Relaxed structures: Fm-3m Pt(110) on Fd-3m MgAl2O4(110)

4 cells of Pt(110) on 1 of MgAl2O4(110), with [1-10] along [1-10]; the film is strained by +2.4% and +2.4% in the plane and −2.3% along its normal. The learned potential PET-MAD placed the film on the substrate, for up to three pairs of terminations. DFT then relaxed up to 6 Å on each side of the interface, with the rest of the substrate held and the rest of the film rigid, and the same atoms of each slab alone.

The interface (Al28Mg14O56Pt36), relaxed in r2SCAN+rVV10:
134
Lattice="5.7005 0 0 0 8.0617 0 0 0 46.08" pbc="T T F"
O 3.697 4.549 7.006
O 2.929 1.198 7.212
Al 3.006 3.001 7.339
Mg 2.95 5.984 8.205
O 1.476 2.97 8.269
Mg 5.477 4.125 8.258
O 1.402 7.169 8.414
Al 1.571 0.89 8.486
O 4.378 7.204 8.522
Al 4.166 0.88 8.627
O 4.21 2.736 8.67
O 0.067 0.906 9.546
Al 0.059 6.991 9.698
O 2.78 1.151 9.828
O 0.004 5.119 9.926
Al 2.868 3.035 9.973
O 2.862 4.902 9.954
Mg 0.008 1.99 11.21
Al 1.419 5.048 11.234
Al 4.286 5.063 11.248
O 1.259 6.923 11.239
O 1.563 3.14 11.268
O 4.139 3.13 11.319
O 4.456 6.942 11.259
Mg 2.849 7.974 11.313
O 2.85 4.93 12.521
O 0 5.147 12.521
Al 2.85 3.023 12.675
Al 0 7.054 12.675
O 0 0.899 12.828
O 2.85 1.116 12.828
Al 1.425 1.008 14.1
Al 4.275 1.008 14.1
O 1.578 2.915 14.1
O 4.122 2.915 14.1
Mg 0 4.031 14.1
Mg 2.85 6.046 14.1
O 1.272 7.162 14.1
O 4.429 7.162 14.1
O 0 0.899 15.372
O 2.85 1.116 15.372
Al 2.85 3.023 15.525
Al 0 7.054 15.525
O 2.85 4.93 15.678
O 0 5.147 15.678
Mg 2.85 0 16.95
Mg 0 2.015 16.95
O 1.578 3.131 16.95
O 4.122 3.131 16.95
Al 1.425 5.039 16.95
Al 4.275 5.039 16.95
O 1.272 6.946 16.95
O 4.429 6.946 16.95
O 2.85 4.93 18.222
O 0 5.147 18.222
Al 2.85 3.023 18.375
Al 0 7.054 18.375
O 0 0.899 18.529
O 2.85 1.116 18.529
Al 1.425 1.008 19.8
Al 4.275 1.008 19.8
O 1.578 2.915 19.8
O 4.122 2.915 19.8
Mg 0 4.031 19.8
Mg 2.85 6.046 19.8
O 1.272 7.162 19.8
O 4.429 7.162 19.8
O 0 0.899 21.072
O 2.85 1.116 21.072
Al 2.85 3.023 21.225
Al 0 7.054 21.225
O 2.85 4.93 21.379
O 0 5.147 21.379
O 1.573 3.141 22.619
O 4.127 3.148 22.642
O 1.247 6.939 22.636
Mg 2.851 7.992 22.596
Mg 5.693 2.028 22.657
Al 4.281 5.044 22.663
Al 1.416 5.052 22.658
O 4.441 6.926 22.653
O 2.846 4.927 23.938
Al 2.844 3.059 24.003
O 5.697 5.11 23.983
O 2.894 1.172 24.083
Al 5.664 6.994 24.167
O 5.641 0.955 24.295
Al 1.492 0.917 25.251
O 1.319 7.237 25.335
Al 4.17 0.924 25.385
O 1.496 2.776 25.361
O 4.345 7.21 25.433
O 4.141 2.942 25.579
Mg 2.802 6.091 25.561
Mg 0.125 4.128 25.71
O 2.756 1.075 26.606
Al 2.731 3.013 26.73
O 2.064 4.686 26.73
Pt 5.096 1.429 28.531
Pt 5.038 5.513 28.48
Pt 2.13 5.555 28.541
Pt 2.168 1.405 28.584
Pt 3.579 3.486 29.547
Pt 0.673 3.476 29.703
Pt 0.657 7.483 29.733
Pt 3.563 7.463 29.729
Pt 1.932 1.449 31.127
Pt 1.96 5.474 31.141
Pt 4.777 1.449 31.18
Pt 4.803 5.428 31.167
Pt 3.33 3.45 32.434
Pt 0.5 3.452 32.473
Pt 0.489 7.483 32.481
Pt 3.333 7.49 32.476
Pt 1.932 1.445 33.846
Pt 4.782 1.445 33.846
Pt 1.932 5.476 33.846
Pt 4.782 5.476 33.846
Pt 0.51 3.462 35.175
Pt 3.36 3.462 35.175
Pt 0.51 7.493 35.175
Pt 3.36 7.493 35.175
Pt 1.937 1.449 36.504
Pt 4.788 1.449 36.504
Pt 1.937 5.479 36.504
Pt 4.788 5.479 36.504
Pt 0.518 3.463 38.017
Pt 3.369 3.463 38.017
Pt 0.518 7.494 38.017
Pt 3.369 7.494 38.017
Pt 1.947 1.448 39.108
Pt 4.798 1.448 39.108
Pt 1.947 5.479 39.108
Pt 4.798 5.479 39.108

The strained slab of Fm-3m Pt(110) alone (Pt36), relaxed in r2SCAN+rVV10:
36
Lattice="5.7005 0 0 0 8.0617 0 0 0 24" pbc="T T F"
Pt 2.16 1.49 6.745
Pt 5.011 1.491 6.745
Pt 2.161 5.522 6.745
Pt 5.011 5.521 6.746
Pt 0.679 3.506 7.826
Pt 3.529 3.505 7.826
Pt 0.679 7.537 7.826
Pt 3.529 7.537 7.826
Pt 1.924 1.489 9.349
Pt 4.774 1.489 9.349
Pt 1.924 5.52 9.349
Pt 4.774 5.52 9.349
Pt 0.468 3.504 10.628
Pt 3.318 3.504 10.628
Pt 0.468 7.535 10.629
Pt 3.318 7.535 10.628
Pt 1.902 1.489 12.011
Pt 4.753 1.489 12.011
Pt 1.902 5.519 12.011
Pt 4.753 5.519 12.011
Pt 0.48 3.506 13.339
Pt 3.33 3.506 13.339
Pt 0.48 7.537 13.339
Pt 3.33 7.537 13.339
Pt 1.907 1.492 14.668
Pt 4.758 1.492 14.668
Pt 1.907 5.523 14.668
Pt 4.758 5.523 14.668
Pt 0.489 3.507 16.182
Pt 3.339 3.507 16.182
Pt 0.489 7.538 16.182
Pt 3.339 7.538 16.182
Pt 1.917 1.492 17.273
Pt 4.768 1.492 17.273
Pt 1.917 5.522 17.273
Pt 4.768 5.522 17.273
